Relaxed surfaces of Sr10Al4Si6O (Immm)

Miller indices refer to the conventional cell with roughly a = 4.8 Å, b = 13.4 Å, c = 18.5 Å. A slab's termination, or an adsorbate's site, needn't be the most stable one. Unless it was free, the lattice is the bulk crystal's, which may come from another functional.

A (001) slab (4 Al, 1 O, 6 Si and 10 Sr atoms), relaxed in RPBE:
21
Lattice="4.8889 0 0 0 13.4811 0 0 0 22.6264" pbc="T T F"
Sr 0 2.285 7.719
Sr 0 11.196 7.719
Sr 0 6.741 8.503
Si 2.444 0 8.6
Si 2.444 4.33 8.813
Si 2.444 9.151 8.813
Al 2.444 2.125 9.982
Al 2.444 11.356 9.982
Sr 0 0 11.313
Sr 0 4.175 11.313
O 0 6.741 11.313
Sr 2.444 6.741 11.313
Sr 0 9.306 11.313
Al 2.444 2.125 12.645
Al 2.444 11.356 12.645
Si 2.444 4.33 13.814
Si 2.444 9.151 13.814
Si 2.444 0 14.026
Sr 0 6.741 14.123
Sr 0 2.285 14.907
Sr 0 11.196 14.907

A (001) slab with C added as an adsorbate (8 Al, 1 C, 2 O, 12 Si and 20 Sr atoms), relaxed in RPBE with the first 26 atoms held:
43
Lattice="9.7778 0 0 0 13.4811 0 0 0 22.6264" pbc="T T F"
Sr 0 2.285 6.469
Sr 4.889 2.285 6.469
Sr 0 11.196 6.469
Sr 4.889 11.196 6.469
Sr 0 6.741 7.253
Sr 4.889 6.741 7.253
Si 2.444 0 7.35
Si 7.333 0 7.35
Si 2.444 4.33 7.563
Si 7.333 4.33 7.563
Si 2.444 9.151 7.563
Si 7.333 9.151 7.563
Al 2.444 2.125 8.732
Al 7.333 2.125 8.732
Al 2.444 11.356 8.732
Al 7.333 11.356 8.732
Sr 0 0 10.063
Sr 4.889 0 10.063
Sr 0 4.175 10.063
Sr 4.889 4.175 10.063
O 0 6.741 10.063
Sr 2.444 6.741 10.063
O 4.889 6.741 10.063
Sr 7.333 6.741 10.063
Sr 0 9.306 10.063
Sr 4.889 9.306 10.063
Al 2.448 2.133 11.37
Al 7.33 2.133 11.37
Al 2.477 11.411 11.41
Al 7.301 11.411 11.41
Si 2.487 4.337 12.58
Si 7.291 4.337 12.58
Si 1.844 9.196 12.749
Si 7.933 9.196 12.749
Si 2.458 0.069 12.828
Si 7.32 0.069 12.828
C 0 9.142 12.854
Sr 0 6.497 12.96
Sr 4.889 6.451 12.987
Sr 0 2.346 13.635
Sr 4.889 2.302 13.648
Sr 4.889 11.521 13.685
Sr 0 11.65 13.726

A (001) slab with C added as an adsorbate (8 Al, 1 C, 2 O, 12 Si and 20 Sr atoms), relaxed in RPBE with the first 26 atoms held:
43
Lattice="9.7778 0 0 0 13.4811 0 0 0 22.6264" pbc="T T F"
Sr 0 2.285 6.469
Sr 4.889 2.285 6.469
Sr 0 11.196 6.469
Sr 4.889 11.196 6.469
Sr 0 6.741 7.253
Sr 4.889 6.741 7.253
Si 2.444 0 7.35
Si 7.333 0 7.35
Si 2.444 4.33 7.563
Si 7.333 4.33 7.563
Si 2.444 9.151 7.563
Si 7.333 9.151 7.563
Al 2.444 2.125 8.732
Al 7.333 2.125 8.732
Al 2.444 11.356 8.732
Al 7.333 11.356 8.732
Sr 0 0 10.063
Sr 4.889 0 10.063
Sr 0 4.175 10.063
Sr 4.889 4.175 10.063
O 0 6.741 10.063
Sr 2.444 6.741 10.063
O 4.889 6.741 10.063
Sr 7.333 6.741 10.063
Sr 0 9.306 10.063
Sr 4.889 9.306 10.063
Al 2.444 1.853 11.411
Al 7.333 2.112 11.359
Al 7.333 11.313 11.373
Al 2.444 11.378 11.386
C 2.444 5.487 12.293
Si 2.444 9.189 12.535
Si 7.333 4.273 12.601
Si 7.333 9.13 12.558
Si 7.333 13.424 12.739
Sr 0.117 6.771 12.829
Sr 4.771 6.771 12.829
Si 2.444 3.865 12.927
Si 2.444 13.347 12.915
Sr 5.055 1.996 13.709
Sr 9.611 1.996 13.709
Sr 4.891 11.116 13.653
Sr 9.776 11.116 13.653

A (001) slab with C added as an adsorbate (8 Al, 1 C, 2 O, 12 Si and 20 Sr atoms), relaxed in RPBE with the first 26 atoms held:
43
Lattice="9.7778 0 0 0 13.4811 0 0 0 22.6264" pbc="T T F"
Sr 0 2.285 6.469
Sr 4.889 2.285 6.469
Sr 0 11.196 6.469
Sr 4.889 11.196 6.469
Sr 0 6.741 7.253
Sr 4.889 6.741 7.253
Si 2.444 0 7.35
Si 7.333 0 7.35
Si 2.444 4.33 7.563
Si 7.333 4.33 7.563
Si 2.444 9.151 7.563
Si 7.333 9.151 7.563
Al 2.444 2.125 8.732
Al 7.333 2.125 8.732
Al 2.444 11.356 8.732
Al 7.333 11.356 8.732
Sr 0 0 10.063
Sr 4.889 0 10.063
Sr 0 4.175 10.063
Sr 4.889 4.175 10.063
O 0 6.741 10.063
Sr 2.444 6.741 10.063
O 4.889 6.741 10.063
Sr 7.333 6.741 10.063
Sr 0 9.306 10.063
Sr 4.889 9.306 10.063
Al 2.444 1.887 11.319
Al 7.333 2.148 11.387
Al 2.444 11.341 11.386
Al 7.333 11.414 11.375
C 2.444 3.551 12.291
Si 7.333 4.376 12.575
Si 2.444 9.141 12.593
Si 7.333 9.217 12.569
Si 7.333 0.04 12.801
Si 2.444 13.406 12.864
Sr 5.063 6.962 12.987
Sr 9.604 6.962 12.987
Si 2.444 4.957 13.323
Sr 0.035 2.293 13.584
Sr 4.854 2.293 13.584
Sr 4.898 11.245 13.651
Sr 9.769 11.245 13.651

A (001) slab (8 Al, 2 O, 12 Si and 20 Sr atoms), relaxed in RPBE with the first 26 atoms held:
42
Lattice="9.7778 0 0 0 13.4811 0 0 0 22.6264" pbc="T T F"
Sr 0 2.285 6.469
Sr 4.889 2.285 6.469
Sr 0 11.196 6.469
Sr 4.889 11.196 6.469
Sr 0 6.741 7.253
Sr 4.889 6.741 7.253
Si 2.444 0 7.35
Si 7.333 0 7.35
Si 2.444 4.33 7.563
Si 7.333 4.33 7.563
Si 2.444 9.151 7.563
Si 7.333 9.151 7.563
Al 2.444 2.125 8.732
Al 7.333 2.125 8.732
Al 2.444 11.356 8.732
Al 7.333 11.356 8.732
Sr 0 0 10.063
Sr 4.889 0 10.063
Sr 0 4.175 10.063
Sr 4.889 4.175 10.063
O 0 6.741 10.063
Sr 2.444 6.741 10.063
O 4.889 6.741 10.063
Sr 7.333 6.741 10.063
Sr 0 9.306 10.063
Sr 4.889 9.306 10.063
Al 2.444 2.124 11.394
Al 7.333 2.126 11.394
Al 2.444 11.357 11.394
Al 7.333 11.358 11.394
Si 2.444 4.327 12.567
Si 7.333 4.329 12.564
Si 2.444 9.154 12.563
Si 7.333 9.155 12.563
Si 2.444 0 12.785
Si 7.333 0.002 12.785
Sr 4.891 6.741 12.874
Sr 9.776 6.741 12.874
Sr 0.001 2.274 13.655
Sr 4.887 2.274 13.655
Sr 0 11.21 13.654
Sr 4.889 11.21 13.654
